Relaxed surfaces of LiNa7Ca8As8 (F-43m)

Miller indices refer to the conventional cell with roughly a = 13.8 Å. A slab's termination, or an adsorbate's site, needn't be the most stable one. Unless it was free, the lattice is the bulk crystal's, which may come from another functional.

A (111) slab (16 As, 16 Ca, 2 Li and 14 Na atoms), relaxed in r2SCAN with the first 24 atoms held:
48
Lattice="9.7393 0 0 -4.8696 8.4345 0 0 0 28.9361" pbc="T T F"
Ca 2.423 1.399 11.477
Ca 7.316 1.399 11.477
Ca 0 5.623 11.486
Ca 4.87 5.636 11.477
As 0 0 12.431
As 4.87 0.001 12.481
As 2.436 4.217 12.481
As 7.303 4.217 12.481
Na 0 2.819 13.469
Na 4.87 2.811 13.474
Na -2.428 7.025 13.469
Na 2.428 7.025 13.469
Ca 0 0 15.462
Ca -2.423 4.224 15.471
Ca 2.423 4.224 15.471
Ca 0 8.421 15.471
As 4.87 2.811 16.455
As 0 2.857 16.472
As -2.395 7.006 16.472
As 2.395 7.006 16.472
Na 2.441 1.41 17.455
Na 7.298 1.41 17.455
Li 0 5.623 17.45
Na 4.87 5.615 17.455
Ca 0 2.781 7.61
Ca -2.461 7.044 7.61
Ca 2.461 7.044 7.61
Ca 4.87 2.811 7.668
As 2.401 1.386 8.438
As 7.338 1.386 8.438
As 0 5.623 8.373
As 4.87 5.662 8.438
Li 0 0 9.627
Na -2.413 4.23 9.557
Na 2.413 4.23 9.557
Na 0 8.409 9.557
Ca 0 2.816 19.47
Ca 4.87 2.811 19.509
Ca -2.431 7.026 19.47
Ca 2.431 7.026 19.47
As 0 5.623 20.261
As 2.431 1.404 20.431
As 7.308 1.404 20.431
As 4.87 5.627 20.431
Na -2.415 4.228 21.533
Na 2.415 4.228 21.533
Na 0 8.412 21.533
Na 0 0 21.568

A (110) slab (24 As, 24 Ca, 3 Li and 21 Na atoms), relaxed in r2SCAN:
72
Lattice="9.7393 0 0 0 13.7734 0 0 0 29.6312" pbc="T T F"
Na 2.443 3.372 7.429
Na 7.296 3.372 7.429
As 0 5.215 7.572
As 4.87 5.294 7.732
Ca 2.433 6.735 7.711
Ca 7.307 6.735 7.711
Na 0 0.177 9.768
Na 4.87 0.168 9.789
As 2.435 1.763 9.942
As 7.305 1.763 9.942
Ca 0 3.483 9.936
Ca 4.87 3.484 9.976
Li 4.87 6.736 10.003
Na 0 6.8 10.013
As 2.451 8.583 9.982
As 7.288 8.583 9.982
Ca 4.87 10.08 10.129
Ca 0 10.106 10.165
Ca 2.417 0.052 12.307
Ca 7.322 0.052 12.307
As 0 12.079 12.326
As 4.87 12.055 12.284
Na 2.42 3.458 12.372
Na 7.319 3.458 12.372
As 0 5.2 12.438
As 4.87 5.225 12.401
Ca 2.446 6.889 12.412
Ca 7.293 6.889 12.412
Na 2.443 10.382 12.426
Na 7.296 10.382 12.426
Na 4.87 0 14.816
Li 0 0.101 14.816
As 2.384 1.663 14.816
As 7.355 1.663 14.816
Ca 0 3.44 14.816
Ca 4.87 3.442 14.816
Na 0 6.935 14.816
Na 4.87 6.931 14.816
As 2.433 8.676 14.816
As 7.306 8.676 14.816
Ca 0 10.409 14.816
Ca 4.87 10.368 14.816
As 0 5.2 17.193
As 4.87 5.225 17.231
Ca 2.446 6.889 17.219
Ca 7.293 6.889 17.219
Na 2.443 10.382 17.206
Na 7.296 10.382 17.206
Ca 2.417 0.052 17.324
Ca 7.322 0.052 17.324
Na 2.42 3.458 17.259
Na 7.319 3.458 17.259
As 0 12.079 17.305
As 4.87 12.055 17.348
Ca 0 10.106 19.466
Ca 4.87 10.08 19.502
Li 4.87 6.736 19.628
Na 0 6.8 19.618
As 2.451 8.583 19.649
As 7.288 8.583 19.649
As 2.435 1.763 19.689
As 7.305 1.763 19.689
Ca 0 3.483 19.695
Ca 4.87 3.484 19.655
Na 4.87 0.168 19.843
Na 0 0.177 19.863
As 4.87 5.294 21.9
Ca 2.433 6.735 21.92
Ca 7.307 6.735 21.92
As 0 5.215 22.059
Na 2.443 3.372 22.202
Na 7.296 3.372 22.202

A (111) slab (16 As, 16 Ca, 2 Li and 14 Na atoms), relaxed in r2SCAN with the first 24 atoms held:
48
Lattice="9.7393 0 0 -4.8696 8.4345 0 0 0 28.9509" pbc="T T F"
Ca 0 2.798 11.505
Ca 4.87 2.811 11.495
Ca -2.446 7.035 11.505
Ca 2.446 7.035 11.505
As 2.395 1.383 12.506
As 7.344 1.383 12.506
As 0 5.623 12.488
As 4.87 5.669 12.506
Li 0 0 13.483
Na -2.428 4.221 13.489
Na 2.428 4.221 13.489
Na 0 8.427 13.489
Ca 2.423 1.399 15.462
Ca 7.316 1.399 15.462
Ca 0 5.623 15.471
Ca 4.87 5.636 15.462
As 0 0 16.417
As 4.87 0.001 16.466
As 2.436 4.217 16.466
As 7.303 4.217 16.466
Na 0 2.819 17.454
Na 4.87 2.811 17.459
Na -2.428 7.025 17.454
Na 2.428 7.025 17.454
Ca 0 0 7.554
Ca 4.87 0 7.572
Ca -2.435 4.217 7.572
Ca 2.435 4.217 7.572
As 0 2.81 8.387
As 4.87 2.811 8.412
As -2.436 7.029 8.387
As 2.436 7.029 8.387
Na 2.425 1.4 9.549
Na 7.315 1.4 9.549
Na 4.87 5.635 9.549
Na 0 5.623 9.553
Ca 0 0 19.525
Ca 4.87 0.027 19.518
Ca 2.458 4.204 19.518
Ca 7.281 4.204 19.518
As 0 2.859 20.439
As -2.393 7.005 20.439
As 2.393 7.005 20.439
As 4.87 2.811 20.46
Li 0 5.623 21.122
Na 2.44 1.409 21.618
Na 7.299 1.409 21.618
Na 4.87 5.617 21.618

A (331) slab (32 As, 32 Ca, 4 Li and 28 Na atoms), relaxed in r2SCAN with the first 48 atoms held:
96
Lattice="9.7393 0 0 4.8696 21.2263 0 0 0 30.0116" pbc="T T F"
Ca 2.423 2.79 12.227
Ca 7.316 2.79 12.227
Ca 4.87 13.39 12.242
Ca 9.739 13.406 12.239
As 4.87 1.118 12.634
As 9.739 1.135 12.589
As 7.265 11.703 12.64
As 12.214 11.703 12.64
Na 9.739 10.045 13.031
Li 4.87 10.055 13.029
Na 7.311 20.666 13.022
Na 12.167 20.666 13.022
Ca 4.87 6.719 13.815
Ca 9.739 6.703 13.818
Ca 7.316 17.319 13.83
Ca 12.163 17.319 13.83
As 2.436 5.026 14.214
As 7.303 5.026 14.214
As 4.87 15.641 14.212
As 9.739 15.677 14.246
Na 4.87 3.352 14.608
Na 9.739 3.361 14.606
Na 7.298 13.966 14.615
Na 12.181 13.966 14.615
Ca 0 0 15.398
Ca 2.446 10.61 15.387
Ca 7.293 10.61 15.387
Ca 9.739 21.21 15.402
As 4.87 8.956 15.748
As 9.739 8.938 15.794
As 7.344 19.523 15.8
As 12.134 19.523 15.8
Na 2.428 7.26 16.182
Na 7.311 7.26 16.182
Na 4.87 17.866 16.191
Li 9.739 17.875 16.188
Ca 2.423 3.913 16.99
Ca 7.316 3.913 16.99
Ca 4.87 14.523 16.978
Ca 9.739 14.539 16.975
As 4.87 2.235 17.372
As 9.739 2.271 17.405
As 7.306 12.847 17.373
As 12.173 12.847 17.373
Na 2.441 0.56 17.775
Na 7.298 0.56 17.775
Na 4.87 11.181 17.766
Na 9.739 11.172 17.768
Ca 2.437 1.615 7.719
Ca 7.302 1.615 7.719
As 4.87 0.115 7.922
As 9.739 0.222 8.06
Na 7.304 19.482 8.237
Na 12.175 19.482 8.237
Ca 9.739 5.479 9.232
Ca 4.87 5.54 9.264
As 2.431 4.003 9.465
As 7.308 4.003 9.465
Na 4.87 2.22 9.939
Li 9.739 2.094 9.968
Ca 9.739 20.149 10.622
Ca 4.87 20.141 10.654
Ca 2.449 9.472 10.811
Ca 7.29 9.472 10.811
As 4.87 7.925 11.038
As 9.739 7.884 10.96
As 7.305 18.46 11.038
As 12.174 18.46 11.038
Na 4.87 16.96 11.39
Na 9.739 16.972 11.382
Na 2.421 6.143 11.513
Na 7.318 6.143 11.513
Ca 4.87 7.525 18.427
Ca 9.739 7.472 18.459
Ca 7.304 18.399 18.566
Ca 12.174 18.399 18.566
As 9.739 16.785 18.756
As 2.436 6.119 18.947
As 7.304 6.119 18.947
As 4.87 16.717 18.898
Li 9.739 4.147 19.371
Na 4.87 4.295 19.359
Na 7.311 15.086 19.433
Na 12.167 15.086 19.433
Ca 9.739 0.962 20.15
Ca 4.87 0.989 20.182
As 7.306 20.596 20.523
As 12.173 20.596 20.523
Na 4.87 18.856 21.027
Na 9.739 18.873 20.99
Ca 2.435 4.737 21.598
Ca 7.304 4.737 21.598
As 9.739 3.335 21.869
As 4.87 3.306 22.058
Na 2.434 1.482 22.6
Na 7.305 1.482 22.6
